Relaxed structures from a DFT study of interstitial F in amorphous In-Ga-Zn oxide (In:Ga:Zn = 2:1:2)

They can include metastable forms and reference structures, such as a clean host or a free molecule. Learned potentials proposed many of the starting structures, and made any amorphous part.

A periodic cell (FGa14In28O91Zn28, charge -1), relaxed in r2SCAN:
162
Lattice="12.7405 0 0 0 12.7405 0 0 0 12.7405" pbc="T T T"
O 6.005 7.357 0.095
Ga 3.25 1.443 0.311
Ga 8.076 11.676 0.269
O 2.173 12.634 0.396
O 1.32 9.632 0.541
In 1.663 4.818 0.652
In 11.032 5.409 0.749
O 11.878 12.018 0.665
O 12.606 3.682 0.794
Zn 4.292 7.777 0.939
O 0.363 6.491 1.038
O 9.723 7.229 1.022
Ga 8.338 2.55 1.13
O 3.061 3.215 1.063
O 7.855 0.527 1.275
O 10.134 1.903 1.274
In 7.693 6.517 1.294
In 4.869 4.312 1.358
O 3.444 6.011 1.355
O 9.384 10.9 1.373
O 9.011 4.433 1.612
In 5.859 0.621 1.829
O 6.482 2.749 1.818
In 0.192 10.706 1.976
In 10.169 0.051 2.215
O 3.804 1.031 2.224
O 7.605 8.507 2.173
In 9.634 8.975 2.218
O 6.349 5.438 2.438
O 11.769 8.954 2.463
O 4.455 8.6 2.679
O 11.375 5.237 2.843
In 12.572 3.44 2.889
Zn 12.692 7.079 2.864
O 5.338 11.595 2.969
Zn 3.336 12.068 2.995
O 1.684 4.421 3.084
O 0.902 1.671 3.202
In 6.214 9.495 3.326
O 1.886 10.821 3.289
In 2.793 2.528 3.38
Ga 6.641 3.854 3.413
Ga 9.756 4.189 3.358
In 3.037 5.97 3.427
O 11.624 11.742 3.364
Zn 2.827 9.121 3.487
O 4.568 3.718 3.561
O 1.732 7.554 3.647
O 8.277 3.035 3.779
O 9.016 0.107 3.994
O 10.949 2.793 4.003
Zn 12.701 0.346 4.112
O 9.595 9.192 4.367
Zn 11.561 9.258 4.496
O 9.441 5.522 4.695
Zn 8.998 11.073 4.654
O 12.168 7.311 4.751
O 7.045 10.69 4.877
O 3.402 12.514 4.933
O 6.572 8.002 5.04
O 6.075 1.423 5.076
O 6.525 4.375 5.232
In 5.461 12.142 5.207
In 8.204 1.482 5.277
O 3.763 6.021 5.293
Ga 11.035 6.101 5.467
O 2.82 2.576 5.614
Zn 1.119 7.95 5.613
O 2.891 9.207 5.629
In 1.998 11.124 5.626
In 4.86 3.027 5.697
O 0.171 9.853 5.716
Zn 11.164 2.875 5.886
In 5.745 6.234 5.898
In 8.536 7.983 5.862
O 0.432 12.643 5.884
Zn 8.336 4.572 6.025
O 11.863 4.715 6.286
O 9.981 11.31 6.364
O 9.259 2.889 6.518
Zn 6.152 9.375 6.488
O 10.286 7.299 6.675
Zn 2.851 5.329 6.821
O 5.049 10.836 6.795
In 1.715 1.304 6.886
O 7.678 6.212 6.956
O 7.562 0.085 7.055
In 11.909 11.149 7.076
O 12.486 2.346 7.194
O 4.694 4.496 7.246
O 1.95 7.189 7.33
Ga 3.28 8.484 7.278
O 5.01 7.681 7.351
O 7.919 9.434 7.382
Ga 8.514 11.248 7.437
O 2.287 11.888 7.628
Ga 12.731 4.223 7.844
O 6.914 2.756 8.028
O 1.778 4.54 8.143
O 4.701 0.682 8.224
Ga 6.488 0.957 8.337
Zn 8.853 2.916 8.456
In 11.141 7.71 8.466
O 12.001 9.514 8.468
In 4.163 11.344 8.581
Ga 5.668 3.95 8.69
Zn 8.204 6.16 8.84
O 12.129 12.288 8.762
O 12.262 6.029 8.863
O 3.37 9.409 8.851
O 1.703 1.478 8.997
In 11.742 1.502 9.146
Ga 5.258 7.121 9.087
O 8.837 11.172 9.218
O 9.669 1.415 9.335
Zn 1.302 12.261 9.261
O 6.305 5.544 9.415
O 12.234 3.529 9.533
O 9.132 4.539 9.516
In 1.592 6.247 9.468
O 9.323 7.642 9.498
Zn 8.057 9.327 9.52
Zn 3.556 1.341 9.766
O 3.686 6.662 9.913
F 5.971 10.715 9.862
O 4.832 2.971 9.965
O 6.441 8.109 10.027
Ga 8.757 0.027 10.128
O 6.972 0.626 10.123
Zn 12.688 9.84 10.176
Zn 11.317 5.043 10.357
Zn 3.135 8.476 10.533
Zn 1.086 2.851 10.605
O 1.199 8.074 10.592
O 3.757 12.068 10.581
O 1.009 11.265 10.87
Zn 3.587 4.047 11.105
O 1.794 4.82 11.207
Zn 5.598 12.367 11.233
O 12.409 1.5 11.257
Ga 8.776 4.281 11.344
O 2.739 2.175 11.392
Zn 6.23 6.015 11.418
Zn 6.024 2.558 11.558
O 11.38 6.568 11.641
In 9.632 7.786 11.629
O 11.338 9.315 11.645
O 8.317 9.394 11.621
In 6.216 9.246 11.812
O 9.327 12.276 11.781
O 10.504 4.043 11.895
O 8.167 5.95 11.889
O 7.865 2.869 12.043
O 5.253 4.449 12.081
O 4.019 9.2 12.116
In 2.685 10.878 12.119
Zn 0.438 0.024 12.179
Zn 10.673 10.97 12.29
In 0.165 8.053 12.436
O 5.099 1.122 12.566
Zn 11.349 2.391 12.59
O 6.353 11.197 12.662

A periodic cell (FGa14In28O91Zn28, charge -1), relaxed in HSE06:
162
Lattice="12.7405 0 0 0 12.7405 0 0 0 12.7405" pbc="T T T"
O 5.995 7.374 0.095
Ga 3.249 1.444 0.306
Ga 8.066 11.684 0.282
O 2.185 12.629 0.375
O 1.305 9.633 0.521
O 11.885 11.983 0.649
In 1.662 4.824 0.651
O 12.609 3.692 0.801
In 11.022 5.405 0.757
O 3.065 3.232 1.044
O 0.382 6.498 1.03
O 9.696 7.229 1.033
Zn 4.287 7.793 0.95
Ga 8.351 2.541 1.126
O 7.836 0.52 1.282
O 10.13 1.857 1.264
In 7.668 6.556 1.286
In 4.863 4.32 1.37
O 3.446 6.016 1.385
O 9.371 10.894 1.383
O 9.037 4.39 1.623
In 5.847 0.645 1.824
O 6.499 2.746 1.828
In 0.187 10.691 1.967
In 10.164 0.033 2.222
O 3.791 1.044 2.213
O 7.6 8.52 2.187
In 9.626 8.972 2.227
O 6.369 5.429 2.412
O 11.755 8.955 2.469
O 4.458 8.658 2.67
O 11.389 5.251 2.828
In 12.579 3.452 2.885
Zn 12.683 7.077 2.865
O 5.352 11.627 2.954
Zn 3.339 12.063 2.976
O 1.69 4.411 3.09
O 0.903 1.692 3.202
In 6.215 9.517 3.319
O 1.876 10.82 3.269
O 11.637 11.759 3.336
In 2.791 2.525 3.378
Ga 6.653 3.859 3.406
Ga 9.767 4.188 3.363
In 3.008 5.965 3.438
O 4.575 3.694 3.546
Zn 2.822 9.123 3.501
O 1.73 7.552 3.655
O 8.276 3.058 3.828
O 9.033 0.118 4.011
O 10.97 2.826 4.009
Zn 12.72 0.345 4.102
O 9.584 9.192 4.367
Zn 11.552 9.244 4.503
O 9.461 5.519 4.696
Zn 8.988 11.08 4.669
O 12.169 7.308 4.763
O 7.029 10.703 4.86
O 3.406 12.482 4.908
O 6.58 8.013 5.045
O 6.076 1.421 5.122
O 6.503 4.398 5.217
In 5.449 12.148 5.193
In 8.198 1.479 5.285
O 3.783 5.994 5.276
Ga 11.033 6.11 5.484
O 2.834 2.536 5.602
Zn 1.115 7.964 5.618
O 2.881 9.222 5.634
In 1.996 11.133 5.624
In 4.855 3.039 5.677
O 0.165 9.868 5.717
Zn 11.147 2.901 5.902
In 5.752 6.251 5.884
In 8.533 7.994 5.873
O 0.443 12.648 5.877
Zn 8.324 4.564 5.992
O 11.844 4.731 6.324
O 9.988 11.293 6.373
O 9.247 2.883 6.525
Zn 6.158 9.395 6.482
O 10.282 7.318 6.675
Zn 2.873 5.356 6.843
O 5.057 10.854 6.786
In 1.7 1.31 6.885
O 7.679 6.214 6.943
O 7.594 0.089 7.072
In 11.909 11.145 7.078
O 12.487 2.354 7.199
O 4.691 4.471 7.243
O 1.958 7.194 7.318
O 5.001 7.675 7.341
Ga 3.279 8.49 7.275
O 7.921 9.443 7.377
Ga 8.529 11.249 7.451
O 2.299 11.9 7.611
Ga 12.734 4.222 7.856
O 6.917 2.751 8.052
O 1.769 4.564 8.15
O 4.72 0.673 8.237
Ga 6.5 0.951 8.339
Zn 8.854 2.901 8.47
In 11.135 7.711 8.465
O 11.988 9.511 8.47
In 4.165 11.351 8.566
Ga 5.664 3.94 8.688
O 12.144 12.308 8.73
Zn 8.201 6.142 8.832
O 3.369 9.422 8.835
O 12.259 6.047 8.888
O 1.716 1.483 8.983
Ga 5.253 7.112 9.072
In 11.746 1.504 9.151
O 8.853 11.162 9.224
Zn 1.309 12.265 9.244
O 9.683 1.402 9.345
O 6.292 5.541 9.405
O 12.232 3.528 9.534
O 9.123 4.531 9.534
In 1.586 6.241 9.484
O 9.33 7.623 9.5
Zn 8.066 9.314 9.526
Zn 3.566 1.342 9.761
F 5.973 10.705 9.837
O 3.674 6.673 9.887
O 4.84 2.976 9.977
O 6.42 8.095 10.03
Ga 8.763 0.015 10.131
O 6.985 0.607 10.117
Zn 12.692 9.819 10.179
Zn 11.31 5.041 10.364
Zn 3.134 8.48 10.513
Zn 1.089 2.842 10.604
O 1.197 8.061 10.597
O 3.761 12.058 10.569
O 1.018 11.256 10.848
Zn 3.589 4.031 11.128
O 1.8 4.823 11.218
Zn 5.601 12.359 11.224
O 12.412 1.496 11.256
O 2.741 2.171 11.389
Ga 8.775 4.282 11.36
Zn 6.226 6.021 11.416
Zn 6.021 2.57 11.578
In 9.633 7.771 11.631
O 11.339 9.293 11.645
O 8.31 9.351 11.611
O 11.366 6.559 11.671
In 6.21 9.242 11.797
O 9.312 12.25 11.783
O 10.5 4.044 11.906
O 8.157 5.944 11.906
O 7.866 2.87 12.051
O 5.252 4.46 12.101
O 4.009 9.212 12.101
In 2.679 10.88 12.104
Zn 0.435 0.003 12.169
Zn 10.659 10.948 12.297
In 0.166 8.047 12.434
O 5.098 1.12 12.567
Zn 11.354 2.394 12.596
O 6.364 11.177 12.636
